Relaxed crystal structures

Gd3Bi (Pm-3m), relaxed in r2SCAN:
{"group": "Pm-3m", "cell": {"a": 4.951}, "sites": [["Bi", "1a", 0, 0, 0], ["Gd", "3c", 0, 0.5, 0.5]]}
